Relaxed structures from a DFT study of the aqueous equilibrium [Cu(H2O)4]⁺ + C10H12N2O8⁴⁻ ⇌ [Cu(C10H12N2O8)(H2O)]³⁻ + 3 H2O; ligand, in any protonation state: ethylenediaminetetraacetate

They can include metastable forms and fragments. Learned potentials proposed many of the starting structures.

A dissolved species (10 C, 1 Cu, 14 H, 2 N and 9 O atoms, charge -3, singlet), relaxed in B3LYP-D4 in a continuum of water:
36
pbc="F F F"
Cu 1.215 0.055 -0.724
O -1.498 1.103 -2.295
C -2.099 -0.003 -2.415
O -3.243 -0.134 -2.925
C -1.405 -1.306 -1.981
N -0.574 -1.257 -0.772
C 0.072 -2.564 -0.596
C 1.249 -2.819 -1.553
O 1.872 -1.823 -2.014
O 1.542 -4.025 -1.775
C -1.368 -0.877 0.41
C -0.515 -0.375 1.571
N 0.268 0.835 1.26
C 1.377 0.982 2.198
C 2.576 0.064 1.915
O 2.739 -0.372 0.738
O 3.36 -0.159 2.874
C -0.595 2.017 1.252
C 0.045 3.351 0.827
O -0.484 4.386 1.31
O 1.01 3.359 0.008
H -2.186 -2.083 -1.876
H -0.768 -1.607 -2.829
H -0.659 -3.389 -0.695
H 0.491 -2.629 0.42
H -1.98 -1.729 0.765
H -2.075 -0.092 0.108
H -1.181 -0.194 2.439
H 0.186 -1.163 1.881
H 1.055 0.836 3.247
H 1.775 2.006 2.13
H -1.421 1.849 0.544
H -1.058 2.172 2.246
O 1.083 1.714 -2.098
H 1.069 2.372 -1.354
H 0.123 1.499 -2.244

A dissolved species (10 C, 1 Cu, 12 H, 2 N and 8 O atoms, charge -3, singlet), relaxed in B3LYP-D4 in a continuum of water:
33
pbc="F F F"
Cu -0.208 -0.762 1.357
O -2.06 -1.632 1.44
C -2.786 -1.584 0.397
O -3.898 -2.157 0.29
C -2.263 -0.83 -0.842
N -1.297 0.213 -0.548
C -1.889 1.446 -0.058
C -2.715 2.313 -1.04
O -3.229 3.352 -0.532
O -2.831 1.966 -2.245
C -0.175 0.376 -1.473
C 1.121 0.787 -0.771
N 1.583 -0.187 0.231
C 2.172 -1.386 -0.361
C 2.131 -2.622 0.555
O 2.94 -3.549 0.278
O 1.279 -2.655 1.485
C 2.474 0.428 1.214
C 1.742 1.192 2.33
O 0.573 0.813 2.642
O 2.373 2.114 2.906
H -1.78 -1.598 -1.468
H -3.139 -0.467 -1.406
H -1.101 2.098 0.35
H -2.549 1.215 0.795
H -0.025 -0.579 -1.995
H -0.383 1.13 -2.254
H 0.968 1.748 -0.258
H 1.9 0.963 -1.539
H 3.214 -1.215 -0.69
H 1.599 -1.663 -1.259
H 3.216 1.096 0.739
H 3.042 -0.363 1.729

A dissolved species (10 C, 1 Cu, 12 H, 2 N and 8 O atoms, charge -3, singlet), relaxed in B3LYP-D4 in a continuum of water:
33
pbc="F F F"
Cu -0.723 1.009 0.965
O -2.578 0.312 1.489
C -2.912 -0.849 1.091
O -3.978 -1.424 1.424
C -1.939 -1.64 0.193
N -1.015 -0.817 -0.566
C -1.597 -0.215 -1.755
C -1.959 -1.132 -2.949
O -2.485 -0.538 -3.936
O -1.722 -2.367 -2.893
C 0.356 -1.305 -0.717
C 1.394 -0.18 -0.713
N 1.394 0.619 0.524
C 1.985 1.94 0.317
C 1.029 2.963 -0.316
O 1.544 3.919 -0.949
O -0.215 2.817 -0.117
C 1.993 -0.076 1.66
C 1.503 0.422 3.032
O 0.406 1.042 3.094
O 2.23 0.131 4.021
H -2.542 -2.316 -0.438
H -1.364 -2.28 0.882
H -0.919 0.559 -2.145
H -2.52 0.319 -1.473
H 0.495 -1.88 -1.65
H 0.56 -1.999 0.11
H 2.394 -0.619 -0.899
H 1.194 0.503 -1.551
H 2.914 1.888 -0.281
H 2.261 2.366 1.294
H 3.098 -0.032 1.636
H 1.719 -1.141 1.617

A dissolved species (10 C, 1 Cu, 12 H, 2 N and 8 O atoms, charge -3, singlet), relaxed in B3LYP-D4 in a continuum of water:
33
pbc="F F F"
Cu -1.593 0.007 -0.285
O -2.723 1.593 0.609
C -2.12 2.29 1.481
O -2.626 3.269 2.086
C -0.647 1.963 1.784
N -0.277 0.582 1.497
C -0.676 -0.331 2.569
C -1.129 -1.735 2.131
O -1.739 -1.851 1.031
O -0.916 -2.678 2.939
C 1.118 0.4 1.075
C 1.314 -0.711 0.041
N 0.532 -0.491 -1.177
C 0.925 0.659 -1.98
C 2.317 0.66 -2.656
O 2.623 1.739 -3.245
O 3.047 -0.364 -2.605
C 0.215 -1.672 -1.962
C -1.17 -1.623 -2.636
O -2.06 -0.862 -2.147
O -1.352 -2.382 -3.622
H -0.426 2.258 2.826
H -0.062 2.631 1.132
H -1.552 0.092 3.086
H 0.124 -0.432 3.325
H 1.475 1.35 0.655
H 1.766 0.175 1.944
H 1.008 -1.677 0.466
H 2.399 -0.786 -0.162
H 0.187 0.794 -2.787
H 0.865 1.575 -1.373
H 0.963 -1.893 -2.743
H 0.189 -2.548 -1.294

A dissolved species (10 C, 1 Cu, 14 H, 2 N and 9 O atoms, charge -3, singlet), relaxed in B3LYP-D4 in a continuum of water:
36
pbc="F F F"
Cu 0.78 0.897 0.767
O 2.007 -2.142 0.352
C 1.148 -2.795 1.012
O 1.12 -4.051 1.087
C 0.09 -2.045 1.841
N -0.509 -0.847 1.238
C -1.413 -0.232 2.217
C -0.699 0.539 3.341
O 0.451 1.006 3.108
O -1.34 0.691 4.415
C -1.205 -1.171 -0.021
C -1.432 0.048 -0.91
N -0.189 0.712 -1.343
C -0.464 2.08 -1.777
C -0.666 3.082 -0.63
O -1.294 4.138 -0.902
O -0.154 2.821 0.499
C 0.471 -0.065 -2.393
C 1.846 0.429 -2.875
O 2.152 0.12 -4.057
O 2.606 1.062 -2.085
H 0.59 -1.75 2.778
H -0.7 -2.771 2.112
H -2.088 -0.984 2.668
H -2.052 0.505 1.707
H -2.184 -1.647 0.181
H -0.605 -1.914 -0.562
H -2.042 0.788 -0.373
H -2.03 -0.268 -1.788
H 0.398 2.461 -2.345
H -1.338 2.132 -2.454
H 0.64 -1.088 -2.024
H -0.181 -0.155 -3.284
O 2.858 0.372 0.488
H 2.598 -0.588 0.482
H 2.828 0.632 -0.47

A dissolved species (10 C, 1 Cu, 14 H, 2 N and 9 O atoms, charge -3, singlet), relaxed in B3LYP-D4 in a continuum of water:
36
pbc="F F F"
Cu 1.099 0.933 0.026
O 2.304 -2.086 0.522
C 1.288 -2.741 0.906
O 1.108 -3.964 0.673
C 0.231 -2.013 1.755
N -0.325 -0.803 1.139
C -1.144 -0.076 2.107
C -0.435 0.56 3.315
O 0.823 0.69 3.338
O -1.203 0.955 4.233
C -1.115 -1.169 -0.047
C -1.481 -0.003 -0.959
N -0.313 0.683 -1.545
C -0.666 2.041 -1.972
C -0.734 3.057 -0.82
O -0.027 2.836 0.208
O -1.452 4.074 -0.995
C 0.294 -0.081 -2.637
C 1.754 0.295 -2.942
O 2.191 -0.055 -4.073
O 2.428 0.879 -2.051
H 0.723 -1.733 2.697
H -0.576 -2.729 2.002
H -1.952 -0.723 2.507
H -1.644 0.76 1.597
H -2.057 -1.674 0.253
H -0.541 -1.91 -0.621
H -2.064 0.743 -0.401
H -2.147 -0.382 -1.758
H 0.114 2.416 -2.653
H -1.618 2.057 -2.534
H 0.312 -1.147 -2.363
H -0.301 -0.001 -3.567
O 2.597 0.405 1.385
H 1.973 0.462 2.16
H 2.556 -0.557 1.113

A dissolved species (10 C, 1 Cu, 14 H, 2 N and 9 O atoms, charge -3, singlet), relaxed in B3LYP-D4 in a continuum of water:
36
pbc="F F F"
Cu 1.368 -0.028 0.377
O 2.31 -1.315 -1.067
C 1.655 -2.302 -1.512
O 2.072 -3.094 -2.397
C 0.279 -2.609 -0.9
N -0.367 -1.469 -0.256
C -1.374 -1.896 0.715
C -0.887 -2.743 1.904
O -1.735 -3.531 2.396
O 0.287 -2.589 2.352
C -0.966 -0.576 -1.264
C -1.236 0.838 -0.758
N -0.012 1.548 -0.344
C -0.325 2.688 0.528
C -1.028 2.391 1.863
O -0.73 1.35 2.517
O -1.848 3.262 2.256
C 0.745 2.04 -1.501
C 2.217 2.37 -1.201
O 2.778 1.778 -0.238
O 2.78 3.188 -1.978
H -0.363 -3.065 -1.678
H 0.467 -3.391 -0.149
H -1.839 -1.004 1.161
H -2.187 -2.46 0.216
H -0.288 -0.536 -2.128
H -1.921 -0.999 -1.639
H -1.769 1.4 -1.549
H -1.915 0.796 0.104
H 0.619 3.194 0.79
H -0.942 3.427 -0.018
H 0.766 1.261 -2.279
H 0.26 2.928 -1.95
O 1.44 -0.186 2.528
H 1.032 -1.092 2.515
H 0.659 0.426 2.583

A dissolved species with 12 outer waters (10 C, 1 Cu, 38 H, 2 N and 21 O atoms, charge -3, singlet), relaxed in B3LYP-D4 in a continuum of water:
72
pbc="F F F"
Cu 0.539 0.034 -0.303
O -1.379 1.79 -2.219
C -2.336 1.003 -1.974
O -3.533 1.382 -1.832
C -2.057 -0.507 -1.876
N -1.361 -0.911 -0.637
C -1.043 -2.345 -0.691
C 0.191 -2.725 -1.511
O 0.875 -1.83 -2.066
O 0.449 -3.967 -1.539
C -2.163 -0.601 0.569
C -1.311 -0.484 1.83
N -0.295 0.583 1.737
C 0.793 0.358 2.687
C 1.784 -0.718 2.232
O 1.961 -0.882 0.991
O 2.409 -1.362 3.12
C -0.903 1.905 1.881
C -0.168 3.093 1.256
O -0.842 4.166 1.202
O 1.012 2.982 0.829
H -3.016 -1.047 -1.963
H -1.424 -0.789 -2.728
H -1.903 -2.931 -1.069
H -0.845 -2.707 0.328
H -2.943 -1.368 0.729
H -2.692 0.344 0.397
H -1.982 -0.319 2.696
H -0.79 -1.433 2.018
H 0.416 0.107 3.695
H 1.383 1.283 2.781
H -1.893 1.893 1.409
H -1.081 2.156 2.947
O 1.186 1.616 -1.578
H 1.235 2.266 -0.845
H 0.271 1.715 -1.952
O 4.238 -1.957 -0.088
H 3.43 -1.527 0.283
H 4.008 -2.145 -1.029
O -4.073 4.029 -1.409
H -3.914 3.069 -1.595
H -3.186 4.419 -1.557
O -3.612 4.196 1.387
H -2.626 4.156 1.379
H -3.856 4.124 0.438
O 1.95 -1.089 5.79
H 2.624 -1.654 6.195
H 2.106 -1.172 4.815
O 1.152 -5.023 1.004
H 0.906 -4.631 0.14
H 1.944 -4.521 1.306
O 3.418 1 -3.055
H 3.731 1.826 -3.451
H 2.616 1.259 -2.544
O 3.443 -2.468 -2.704
H 3.389 -3.448 -2.695
H 2.502 -2.203 -2.538
O -1.268 4.491 -1.578
H -1.307 3.538 -1.836
H -1.163 4.466 -0.602
O 3.418 -3.687 1.974
H 3.828 -3.286 1.176
H 3.074 -2.894 2.452
O 1.576 5.011 -1.042
H 0.699 4.959 -1.468
H 1.477 4.38 -0.294
O 2.695 -5.161 -2.433
H 1.861 -4.722 -2.113
H 3.076 -5.57 -1.641
O -5.549 -0.184 -0.875
H -4.805 0.36 -1.238
H -6.348 0.311 -1.106

A dissolved species with 12 outer waters (10 C, 1 Cu, 36 H, 2 N and 20 O atoms, charge -3, singlet), relaxed in B3LYP-D4 in a continuum of water:
69
pbc="F F F"
Cu 0.284 1.08 0.49
O -1.523 0.502 1.29
C -1.95 -0.657 1.013
O -2.995 -1.156 1.516
C -1.138 -1.549 0.065
N -0.255 -0.823 -0.83
C -0.941 -0.273 -1.991
C -1.58 -1.267 -2.984
O -2.395 -0.763 -3.811
O -1.258 -2.485 -2.936
C 1.061 -1.416 -1.087
C 2.16 -0.371 -1.287
N 2.342 0.523 -0.132
C 2.974 1.784 -0.51
C 2.003 2.805 -1.108
O 2.492 3.702 -1.851
O 0.782 2.731 -0.792
C 3.002 -0.112 1.003
C 2.604 0.478 2.361
O 1.617 1.256 2.421
O 3.289 0.108 3.36
H -1.843 -2.216 -0.459
H -0.536 -2.191 0.728
H -0.243 0.352 -2.569
H -1.74 0.406 -1.654
H 1.057 -2.07 -1.976
H 1.312 -2.056 -0.23
H 3.104 -0.895 -1.536
H 1.913 0.256 -2.157
H 3.82 1.635 -1.205
H 3.385 2.269 0.39
H 4.104 -0.091 0.915
H 2.715 -1.173 1.047
O -3.978 -0.483 3.964
H -3.626 -0.735 3.071
H -3.612 -1.143 4.572
O -2.906 -4.575 -3.49
H -3.213 -4.82 -2.587
H -2.28 -3.823 -3.335
O 5.27 -1.741 3.151
H 4.546 -1.066 3.216
H 5.439 -2.009 4.066
O 1.138 5.712 -3.074
H 1.626 4.965 -2.636
H 1.198 5.525 -4.023
O -3.669 -5.175 -0.868
H -4.399 -5.808 -0.795
H -4.022 -4.332 -0.486
O 1.898 0.103 5.765
H 1.182 0.737 5.546
H 2.435 0.095 4.938
O -4.337 -2.482 -4.744
H -3.642 -1.836 -4.461
H -4.012 -3.32 -4.35
O -2.355 1.779 3.557
H -2.948 1.087 3.92
H -2.076 1.379 2.697
O 5.131 3.876 -2.507
H 5.2 4.747 -2.925
H 4.177 3.795 -2.255
O 0.203 2.05 4.617
H -0.73 1.931 4.324
H 0.742 1.795 3.827
O -4.603 -2.795 0.085
H -3.976 -2.24 0.618
H -5.398 -2.874 0.633
O -1.084 4.483 -1.792
H -0.488 5.045 -2.329
H -0.452 3.83 -1.406
